Relaxed crystal structures

(H3O)I (R3m), relaxed in r2SCAN+rVV10:
{"group": "R3m", "cell": {"a": 5.307, "c": 9.836}, "sites": [["O", "3a", 0, 0, 0], ["H", "9b", 0.1034, 0.8966, 0.0359], ["I", "3a", 0, 0, 0.4634]]}

ZrI2 (R3m), relaxed in r2SCAN+rVV10:
{"group": "R3m", "cell": {"a": 3.801, "c": 22.217}, "sites": [["Zr", "3a", 0, 0, 0], ["I", "3a", 0, 0, 0.2459], ["I", "3a", 0, 0, 0.4207]]}

IF5 (I4), relaxed in r2SCAN+rVV10:
{"group": "I4", "cell": {"a": 5.92, "c": 4.945}, "sites": [["I", "2a", 0, 0, 0], ["F", "2a", 0, 0, 0.3721], ["F", "8c", 0.2929, 0.1195, 0.0625]]}

IOF3 (Cm), relaxed in r2SCAN:
{"group": "Im", "cell": {"a": 4.417, "b": 7.514, "c": 4.917, "beta": 101.54}, "sites": [["I", "2a", 0, 0, 0], ["O", "2a", 0.3991, 0, 1.0257], ["F", "2a", -0.019, 0, 0.3763], ["F", "4b", 0.9941, 0.2541, 0.0562]]}

IOF3 (Cm), relaxed in r2SCAN+rVV10:
{"group": "Im", "cell": {"a": 4.365, "b": 7.253, "c": 4.822, "beta": 102.01}, "sites": [["I", "2a", 0, 0, 0], ["O", "2a", 0.4051, 0, 0.0311], ["F", "2a", 0.9815, 0, 0.3842], ["F", "4b", 0.9974, 0.2632, 0.0599]]}

AsSeI (P3m1), relaxed in r2SCAN+rVV10:
{"group": "P3m1", "cell": {"a": 3.886, "c": 6.561}, "sites": [["As", "1a", 0, 0, 0], ["Se", "1c", "2/3", "1/3", 0.7919], ["I", "1b", "1/3", "2/3", 0.3017]]}

AsSeI (P3m1), relaxed in r2SCAN:
{"group": "P3m1", "cell": {"a": 3.909, "c": 6.823}, "sites": [["As", "1a", 0, 0, 0], ["Se", "1c", "2/3", "1/3", 0.8007], ["I", "1b", "1/3", "2/3", 0.29]]}
